Relaxed crystal structures

BaAu3Bi3 (Pmmn), relaxed in r2SCAN:
{"group": "Pmmn", "origin": 2, "cell": {"a": 4.825, "b": 8.809, "c": 9.261}, "sites": [["Ba", "2a", 0.25, 0.25, 0.2157], ["Au", "2b", 0.25, 0.75, 0.4943], ["Au", "4e", 0.25, 0.4963, 0.9184], ["Bi", "2b", 0.25, 0.75, 0.1231], ["Bi", "4e", 0.25, 0.4471, 0.6131]]}

BaAu3Bi3 (Pmmn), relaxed in PBEsol:
{"group": "Pmmn", "origin": 2, "cell": {"a": 4.736, "b": 8.61, "c": 9.268}, "sites": [["Ba", "2a", 0.25, 0.25, 0.2184], ["Au", "2b", 0.25, 0.75, 0.4777], ["Au", "4e", 0.25, 0.4901, 0.9192], ["Bi", "2b", 0.25, 0.75, 0.1267], ["Bi", "4e", 0.25, 0.4473, 0.6157]]}

BaAu2In (Pnma), relaxed in r2SCAN:
{"group": "Pnma", "cell": {"a": 8.188, "b": 7.256, "c": 7.238}, "sites": [["Ba", "4c", 0.01, 0.25, 0.1673], ["Au", "8d", 0.1788, 0.0558, 0.5662], ["In", "4c", 0.3589, 0.25, 0.8394]]}

Ba2Au5Zn3 (Ibam), relaxed in r2SCAN:
{"group": "Ibam", "cell": {"a": 10.144, "b": 13.574, "c": 6.695}, "sites": [["Ba", "8j", 0.2488, 0.129, 0], ["Au", "4a", 0, 0, 0.25], ["Au", "8g", 0, 0.2465, 0.25], ["Au", "8j", 0.1322, 0.3879, 0], ["Zn", "4b", 0.5, 0, 0.25], ["Zn", "8j", 0.1129, 0.8766, 0]]}
